Relaxed structures: Fm-3m BaO(100) on Pa-3 PtP2(100)

2 cells of BaO(100) on 1 of PtP2(100), with [010] along [010]; the film is strained by +3.6% and +3.6% in the plane and −1.9% along its normal. The learned potential PET-MAD placed the film on the substrate, for up to three pairs of terminations. DFT then relaxed up to 6 Å on each side of the interface, with the rest of the substrate held and the rest of the film rigid, and the same atoms of each slab alone.

The interface (14 Ba, 14 O, 32 P and 16 Pt atoms), relaxed in r2SCAN+rVV10:
76
Lattice="5.7128 0 0 0 5.7128 0 0 0 53.76" pbc="T T F"
P 5.02 0.727 6.943
P 3.548 3.588 6.948
Pt 2.9 0.003 7.626
Pt 5.668 2.86 7.624
P 2.221 2.241 8.046
P 0.633 5.098 8.048
P 5.078 2.217 9.769
P 3.492 5.073 9.772
Pt 2.852 2.851 10.381
Pt 0.004 5.709 10.383
P 2.219 0.636 10.99
P 0.638 3.492 10.988
P 5.085 0.628 12.594
P 3.484 3.484 12.594
Pt 2.856 0 13.222
Pt 0 2.856 13.222
P 2.228 2.228 13.85
P 0.628 5.085 13.85
P 5.085 2.228 15.45
P 3.484 5.085 15.45
Pt 0 0 16.078
Pt 2.856 2.856 16.078
P 2.228 0.628 16.706
P 0.628 3.484 16.706
P 5.085 0.628 18.307
P 3.484 3.484 18.307
Pt 2.856 0 18.935
Pt 0 2.856 18.935
P 2.228 2.228 19.562
P 0.628 5.085 19.562
P 5.085 2.228 21.163
P 3.484 5.085 21.163
Pt 0 0 21.791
Pt 2.856 2.856 21.791
P 2.228 0.628 22.419
P 0.628 3.484 22.419
P 5.09 0.639 24.026
P 3.484 3.489 24.025
Pt 2.866 5.711 24.623
Pt 0.007 2.869 24.662
P 2.217 2.219 25.242
P 0.658 5.084 25.239
P 3.475 5.143 26.941
P 5.03 2.292 27.031
Pt 5.706 0.081 27.418
Pt 2.797 2.923 27.451
P 2.157 0.756 28.056
P 0.681 3.703 28.133
O 0.489 3.646 29.77
Ba 3.517 4.205 30.304
Ba 0.576 1.174 30.683
O 3.924 0.782 31.043
O 0.666 1.125 33.422
Ba 3.431 1.186 33.39
O 3.181 3.942 33.38
Ba 0.643 4.037 33.459
Ba 0.63 1.147 36.076
O 3.486 1.147 36.076
O 0.63 4.003 36.076
Ba 3.486 4.003 36.076
O 0.63 1.147 38.78
Ba 3.486 1.147 38.78
Ba 0.63 4.003 38.78
O 3.486 4.003 38.78
Ba 0.63 1.147 41.485
O 3.486 1.147 41.485
O 0.63 4.003 41.485
Ba 3.486 4.003 41.485
Ba 3.49 1.151 44.208
Ba 0.633 4.007 44.208
O 0.61 1.14 44.264
O 3.466 3.997 44.264
O 3.478 1.123 46.751
O 0.621 3.979 46.751
Ba 0.626 1.144 46.86
Ba 3.483 4 46.86

The strained slab of Fm-3m BaO(100) alone (14 Ba and 14 O atoms), relaxed in r2SCAN+rVV10:
28
Lattice="5.7128 0 0 0 5.7128 0 0 0 30.24" pbc="T T F"
Ba 0.703 1.139 7.061
Ba 3.559 3.996 7.061
O 3.343 0.921 7.175
O 0.489 3.782 7.175
O 0.658 1.093 9.649
O 3.512 3.945 9.65
Ba 3.549 1.129 9.708
Ba 0.693 3.984 9.709
Ba 0.665 1.102 12.419
O 3.522 1.102 12.419
O 0.665 3.958 12.419
Ba 3.522 3.958 12.419
O 0.665 1.102 15.124
Ba 3.522 1.102 15.124
Ba 0.665 3.958 15.124
O 3.522 3.958 15.124
Ba 0.665 1.102 17.829
O 3.522 1.102 17.829
O 0.665 3.958 17.829
Ba 3.522 3.958 17.829
O 0.645 1.095 20.608
Ba 3.525 1.105 20.552
Ba 0.669 3.962 20.552
O 3.502 3.951 20.608
O 3.513 1.078 23.094
O 0.656 3.934 23.094
Ba 0.662 1.099 23.204
Ba 3.518 3.955 23.204
